Relaxed structures from a DFT study of the etch step HF(g) → F (on 2 Hf) + H (on 1 O) (HF splitting its H-F bond, starting over Hf and O) on bare monoclinic HfO2(001)

They can include metastable forms and reference structures, such as a clean host or a free molecule. Learned potentials proposed many of the starting structures, and made any amorphous part.

A slab (FHHf32O64), relaxed in r2SCAN+rVV10 with the first 24 atoms held:
98
Lattice="10.179 0 0 0 10.3684 0 0 0 25" pbc="T T F"
O 4.043 3.686 6
O 9.132 3.686 6
O 4.043 8.87 6
O 9.132 8.87 6
O 1.29 1.035 6.263
O 6.38 1.035 6.263
O 1.29 6.219 6.263
O 6.38 6.219 6.263
Hf 2.806 4.949 6.895
Hf 7.896 4.949 6.895
Hf 2.806 10.133 6.895
Hf 7.896 10.133 6.895
Hf 0.106 2.399 7.099
Hf 5.196 2.399 7.099
Hf 0.106 7.583 7.099
Hf 5.196 7.583 7.099
O 1.55 3.67 7.667
O 6.64 3.67 7.667
O 1.55 8.854 7.667
O 6.64 8.854 7.667
O 3.633 1.3 7.998
O 8.723 1.3 7.998
O 3.633 6.484 7.998
O 8.723 6.484 7.998
O 3.923 3.975 8.6
O 9.016 3.957 8.586
O 3.924 9.147 8.607
O 9.021 9.154 8.565
O 0.875 1.601 8.985
O 5.964 1.589 8.997
O 0.879 6.778 8.973
O 5.964 6.775 8.986
Hf 7.568 7.985 9.45
Hf 2.466 2.81 9.472
Hf 7.553 2.815 9.473
Hf 2.461 7.993 9.479
Hf 4.754 0.223 9.835
Hf 9.828 0.238 9.808
Hf 4.728 5.438 9.825
Hf 9.857 5.402 9.808
O 1.232 4.147 10.315
O 6.3 4.179 10.296
O 6.294 9.306 10.322
O 1.249 9.386 10.278
O 3.199 1.312 10.734
O 8.267 1.306 10.73
O 3.186 6.493 10.715
O 8.304 6.486 10.699
O 8.696 9.038 11.11
O 8.653 3.835 11.188
O 3.582 3.854 11.217
O 3.607 9.052 11.246
O 0.508 6.197 11.594
O 0.443 1.013 11.657
O 5.539 0.984 11.683
O 5.562 6.233 11.687
Hf 7.123 4.926 12.088
Hf 2.061 4.973 12.131
Hf 7.153 10.095 12.107
Hf 2.049 10.163 12.106
Hf 9.469 7.588 12.384
Hf 9.358 2.341 12.499
Hf 4.309 2.369 12.473
Hf 4.397 7.636 12.539
O 5.858 3.611 12.947
O 0.909 8.727 12.873
O 0.677 3.719 12.984
O 5.95 8.84 13.111
O 2.733 1.333 13.347
O 7.961 6.431 13.281
O 2.93 6.46 13.335
O 7.869 1.172 13.366
O 8.429 8.995 13.712
O 8.189 3.866 13.862
O 3.078 3.959 13.916
O 3.141 9.173 13.997
O 0.181 6.697 14.197
O 0.017 1.566 14.309
O 5.121 1.561 14.356
O 5.256 6.845 14.442
Hf 7.059 7.699 14.726
Hf 1.488 2.834 14.793
Hf 1.571 8.014 14.815
Hf 6.594 2.853 14.864
Hf 9.239 5.261 14.931
Hf 3.935 5.49 15.047
Hf 8.892 0.192 15.086
Hf 3.704 0.444 15.121
O 0.378 9.384 15.594
O 5.4 4.205 15.689
O 0.443 4.157 15.792
O 7.791 1.682 15.931
O 7.964 6.363 15.896
O 2.668 6.705 15.937
O 2.533 1.672 16.019
O 7.346 9.307 15.992
F 4.717 9.829 16.468
H 6.653 9.684 16.553
